Relaxed crystal structures

Gd2Hf2O7 (Fd-3m), relaxed in r2SCAN:
{"group": "Fd-3m", "origin": 2, "cell": {"a": 10.536}, "sites": [["Gd", "16d", 0.5, 0.5, 0.5], ["Hf", "16c", 0, 0, 0], ["O", "48f", 0.3361, 0.125, 0.125], ["O", "8b", 0.375, 0.375, 0.375]]}

Gd2Hf4O11 (Cm), relaxed in r2SCAN:
{"group": "Cm", "cell": {"a": 6.342, "b": 10.923, "c": 6.346, "beta": 109.28}, "sites": [["Gd", "4b", 0, 0.3364, 0], ["Hf", "2a", 0.9978, 0, 0.963], ["Hf", "2a", 0.532, 0, 0.4996], ["Hf", "4b", 0.9863, 0.185, 0.4967], ["O", "2a", 0.907, 0, 0.5934], ["O", "2a", 0.338, 0, 0.1495], ["O", "4b", 0.3365, 0.1445, 0.5689], ["O", "4b", 0.9186, 0.1393, 0.1617], ["O", "2a", 0.6446, 0, 0.8463], ["O", "4b", 0.6082, 0.3265, 0.8492], ["O", "4b", 0.1347, 0.3356, 0.3903]]}

LaGdO3 (Pna21), relaxed in r2SCAN:
{"group": "Pna2_1", "cell": {"a": 6.139, "b": 5.975, "c": 8.622}, "sites": [["La", "4a", 0.0434, 0.9905, 0.263], ["Gd", "4a", 0.0093, 0.5002, 0.0037], ["O", "4a", 0.4318, 0.1309, 0.2491], ["O", "4a", 0.3435, 0.6668, 0.0527], ["O", "4a", 0.2847, 0.7013, 0.4172]]}

LaGdO3 (Pnma), relaxed in r2SCAN:
{"group": "Pnma", "cell": {"a": 6.151, "b": 8.643, "c": 5.937}, "sites": [["La", "4c", 0.0492, 0.25, 0.9839], ["Gd", "4b", 0, 0, 0.5], ["O", "4c", 0.4336, 0.25, 0.1365], ["O", "8d", 0.3086, 0.0727, 0.6894]]}

NdGdO3 (Pna21), relaxed in r2SCAN:
{"group": "Pna2_1", "cell": {"a": 6.069, "b": 5.934, "c": 8.578}, "sites": [["Nd", "4a", 0.0382, 0.994, 0.27], ["Gd", "4a", 0.0173, 0.4993, 0.0049], ["O", "4a", 0.419, 0.1328, 0.2471], ["O", "4a", 0.3693, 0.6531, 0.0445], ["O", "4a", 0.2685, 0.7064, 0.4066]]}

Gd5Sc3O12 (P-1), relaxed in r2SCAN:
{"group": "P-1", "cell": {"a": 5.814, "b": 8.158, "c": 5.529, "alpha": 89.53, "beta": 89.87, "gamma": 90.73}, "sites": [["Gd", "2i", 0.0617, 0.2612, 0.9816], ["Gd", "2i", 0.5579, 0.2611, 0.5235], ["Gd", "1b", 0, 0, 0.5], ["Sc", "1d", 0.5, 0, 0], ["Sc", "1g", 0, 0.5, 0.5], ["Sc", "1e", 0.5, 0.5, 0], ["O", "2i", 0.4416, 0.2518, 0.133], ["O", "2i", 0.9398, 0.2627, 0.3689], ["O", "2i", 0.3157, 0.0799, 0.7034], ["O", "2i", 0.2018, 0.9186, 0.1763], ["O", "2i", 0.696, 0.5622, 0.3043], ["O", "2i", 0.8031, 0.4404, 0.8071]]}

Gd3ScO6 (P21/c), relaxed in r2SCAN:
{"group": "P2_1/n", "cell": {"a": 5.605, "b": 5.886, "c": 8.277, "beta": 89.4}, "sites": [["Gd", "4e", 0.9786, 0.0569, 0.2516], ["Gd", "2b", 0.5, 0, 0], ["Sc", "2c", 0, 0.5, 0], ["O", "4e", 0.1413, 0.4307, 0.2385], ["O", "4e", 0.7011, 0.3164, 0.0713], ["O", "4e", 0.1787, 0.2023, 0.921]]}

Gd3ScO6 (P21/c), relaxed in r2SCAN:
{"group": "P2_1/c", "cell": {"a": 5.605, "b": 5.884, "c": 9.946, "beta": 123.68}, "sites": [["Gd", "2a", 0, 0, 0], ["Gd", "4e", 0.2701, 0.057, 0.7486], ["Sc", "2d", 0.5, 0, 0.5], ["O", "4e", 0.12, 0.0691, 0.2615], ["O", "4e", 0.2729, 0.6837, 0.0716], ["O", "4e", 0.4, 0.2022, 0.0787]]}

Gd5Sc3O12 (P21/c), relaxed in r2SCAN:
{"group": "P2_1/n", "cell": {"a": 8.03, "b": 8.11, "c": 8.057, "beta": 87.21}, "sites": [["Gd", "4e", 0.7904, 0.2522, 0.2719], ["Gd", "4e", 0.2683, 0.2457, 0.2898], ["Gd", "2a", 0, 0, 0], ["Sc", "2b", 0.5, 0, 0], ["Sc", "2d", 0, 0, 0.5], ["Sc", "2c", 0.5, 0, 0.5], ["O", "4e", 0.4047, 0.2488, 0.0369], ["O", "4e", 0.0364, 0.261, 0.9031], ["O", "4e", 0.0552, 0.0712, 0.2599], ["O", "4e", 0.5573, 0.069, 0.7492], ["O", "4e", 0.2632, 0.9266, 0.9391], ["O", "4e", 0.751, 0.9342, 0.4437]]}

Gd5Sc3O12 (P1), relaxed in r2SCAN:
{"group": "P1", "cell": {"a": 6.54, "b": 6.587, "c": 6.602, "alpha": 92.06, "beta": 92.17, "gamma": 92.31}, "sites": [["Sc", "1a", 0, 0, 0], ["Sc", "1a", 0.489, 0.4887, 0.5035], ["Sc", "1a", 0.2459, 0.4271, 0.9462], ["Gd", "1a", 0.9362, 0.2373, 0.435], ["Gd", "1a", 0.4235, 0.927, 0.2458], ["Gd", "1a", 0.7525, 0.5612, 0.0623], ["Gd", "1a", 0.0554, 0.7411, 0.5762], ["Gd", "1a", 0.5571, 0.0571, 0.7555], ["O", "1a", 0.9016, 0.0262, 0.6987], ["O", "1a", 0.6931, 0.9022, 0.0388], ["O", "1a", 0.0581, 0.6895, 0.9205], ["O", "1a", 0.0828, 0.9532, 0.3056], ["O", "1a", 0.3011, 0.1066, 0.9691], ["O", "1a", 0.9741, 0.3065, 0.0886], ["O", "1a", 0.4142, 0.5628, 0.1913], ["O", "1a", 0.1873, 0.4176, 0.6082], ["O", "1a", 0.5764, 0.187, 0.4341], ["O", "1a", 0.5542, 0.4151, 0.8097], ["O", "1a", 0.7944, 0.559, 0.4179], ["O", "1a", 0.4096, 0.7943, 0.5668]]}

Gd5Sc3O12 (I212121), relaxed in r2SCAN:
{"group": "I2_12_12_1", "cell": {"a": 10.413, "b": 10.422, "c": 10.504}, "sites": [["Sc", "8d", 0.2461, 0.2513, 0.2476], ["Sc", "4a", 0.963, 0, 0.25], ["Gd", "4a", 0.4643, 0, 0.25], ["Gd", "4b", 0.25, 0.965, 0], ["Gd", "4b", 0.25, 0.4694, 0], ["Gd", "4c", 0, 0.25, 0.9693], ["Gd", "4c", 0, 0.25, 0.4599], ["O", "8d", 0.3812, 0.1616, 0.3763], ["O", "8d", 0.3752, 0.3849, 0.1574], ["O", "8d", 0.1568, 0.378, 0.3777], ["O", "8d", 0.6068, 0.8533, 0.6276], ["O", "8d", 0.615, 0.6083, 0.8362], ["O", "8d", 0.8397, 0.6252, 0.6146]]}
